Computed properties of La3Fe2C3P2 (I4/mmm)

La3Fe2C3P2 was modelled from La3Fe2N3P2 (I4/mmm; itself a constructed crystal) by replacing N by C.

r2SCAN: meta-GGA DFT (VASP), gave the structure
PBEsol: plane-wave DFT (Quantum ESPRESSO), relaxed for itself
PET-MAD-S 1.6: machine-learned potential, relaxed for itself
LDA: plane-wave DFT (VASP), at the r2SCAN geometry

Computing times, on virtual CPUs of a shared Intel Xeon server
Method | k-points | One run
r2SCAN (VASP) | 9×9×9 | not given
PBEsol (Quantum ESPRESSO) | 9×9×9 | 3.7 min on 8 CPUs
LDA (VASP) | 9×9×9 | not given
LAK (VASP) | 9×9×9 | not given
PET-MAD-S 1.6 | n/a | under 1 s on 1 CPU
PBEsol+DMFT (w2dynamics) | 10×10×10 | not given
One run is the wall time to compute the 10-atom cell from scratch, at fixed geometry with those k-points, plus any analysis of its bands, orbitals and charges, which differs between methods. DMFT's k-points and times are for primitive cells, which can have fewer atoms, and one run covers its bands and all the iterations of its loop.

The properties listed below are for a state with no moment on Fe. The formation energy's elemental references include diamond-cubic C and orthorhombic P. The density of states is a broadened average over interpolated bands, and can be 20% or more from the value at the Fermi level itself.

{"space_group": "I4/mmm (No. 139)", "abc_angstrom": [3.825, 3.825, 22.263], "angles": [90, 90, 90], "sites": [["C", "2b", 0, 0, 0.5], ["C", "4e", 0, 0, 0.1203], ["P", "4e", 0, 0, 0.1989], ["Fe", "4d", 0, 0.5, 0.25], ["La", "2a", 0, 0, 0], ["La", "4e", 0, 0, 0.3753]]}

Property | Method and value
Formation energy (eV/atom) | r2SCAN gives −0.443, PBEsol gives −0.426
Volume per atom (Å³) | r2SCAN gives 16.28, PBEsol gives 15.85, PET-MAD-S 1.6 gives 16.00
Bulk modulus (GPa) | PET-MAD-S 1.6 gives 123
Density of states at E_F (states/eV per atom) | r2SCAN gives 0.54, PBEsol gives 0.61, LDA gives 0.63

It has no band gap in r2SCAN, and the states at the Fermi level are mainly Fe d and C p. Dynamical mean-field theory (PBEsol+DMFT in w2dynamics; U = 7.2 eV and J = 0.82 eV on Fe d; a static U of 2 eV on P p; no 4f states) describes the paramagnet at 600 K. Such results depend on U and J, and some true Mott insulators stay metals. The paramagnet is a Fermi liquid. It has a mass enhancement of 1.2 and no large unscreened d moment.

At 0 K, PET-MAD-S 1.6 finds no imaginary vibration in a supercell of 40 atoms.